Relaxed structures: P63/mmc V2GaC(0001) on P-6m2 WC(11-20)

2 cells of V2GaC(0001) on 1 of WC(11-20), with [11-20] along [0001]; the film is strained by −0.2% and −2.7% in the plane and +1.1% along its normal. The learned potential PET-MAD placed the film on the substrate, for up to three pairs of terminations. DFT then relaxed up to 6 Å on each side of the interface, with the rest of the substrate held and the rest of the film rigid, and the same atoms of each slab alone.

The interface (12 C, 4 Ga, 8 V and 8 W atoms), relaxed in r2SCAN+rVV10:
32
Lattice="2.8329 0 0 0 5.0315 0 0 0 35.84" pbc="T T F"
C 1.417 0.961 6.605
W 0 2.423 6.572
W 0.001 0.006 7.869
C 1.415 3.365 7.901
C 1.415 0.836 9.37
W 0 2.526 9.37
W 0.001 0 10.815
C 1.414 3.351 10.819
C 1.416 0.846 12.261
W 2.832 2.52 12.281
W 0 0.005 13.689
C 1.416 3.35 13.748
C 1.417 0.871 15.142
W 0 2.534 15.247
W 0 4.995 16.472
C 1.417 3.348 16.812
V 0 2.399 18.298
V 1.417 4.813 18.581
C 1.417 1.506 19.542
C 0 3.958 19.654
V 0 0.664 20.691
V 1.417 3.098 20.713
Ga 0.001 2.293 22.826
Ga 1.417 4.818 22.813
V 0.001 0.627 24.925
V 1.417 3.142 24.925
C 1.417 1.469 26.048
C 0 3.984 26.048
V 0.002 2.311 27.165
V 1.418 4.827 27.165
Ga 0.004 0.626 29.27
Ga 1.42 3.142 29.27

The strained slab of P63/mmc V2GaC(0001) alone (4 C, 4 Ga and 8 V atoms), relaxed in r2SCAN+rVV10:
16
Lattice="2.8329 0 0 0 5.0315 0 0 0 24" pbc="T T F"
V 0.001 2.346 6.631
V 1.418 4.862 6.631
C 1.418 1.503 7.676
C 0.002 4.019 7.676
V 0.002 0.659 8.819
V 1.418 3.175 8.819
Ga 0.003 2.323 10.94
Ga 1.419 4.839 10.94
V 0.004 0.657 13.037
V 1.421 3.173 13.037
C 1.421 1.499 14.161
C 0.004 4.015 14.161
V 0.006 2.341 15.278
V 1.422 4.857 15.278
Ga 0.007 0.657 17.383
Ga 1.424 3.172 17.383
